Relaxed crystal structures

Nb6RuPd (Pm-3), relaxed in r2SCAN:
{"group": "Pm-3", "cell": {"a": 5.159}, "sites": [["Nb", "6f", 0.2471, 0, 0.5], ["Ru", "1a", 0, 0, 0], ["Pd", "1b", 0.5, 0.5, 0.5]]}

Nb4WSi3 (I4/mcm), relaxed in r2SCAN:
{"group": "I4/mcm", "cell": {"a": 9.948, "c": 5.053}, "sites": [["Nb", "16k", 0.0779, 0.2206, 0], ["W", "4b", 0, 0.5, 0.25], ["Si", "4a", 0, 0, 0.25], ["Si", "8h", 0.1617, 0.6617, 0]]}

Nb4WSi3 (I4/mcm), relaxed in r2SCAN:
{"group": "I4/mcm", "cell": {"a": 6.499, "c": 11.897}, "sites": [["W", "4c", 0, 0, 0], ["Nb", "16l", 0.1669, 0.6669, 0.149], ["Si", "4a", 0, 0, 0.25], ["Si", "8h", 0.3696, 0.8696, 0]]}
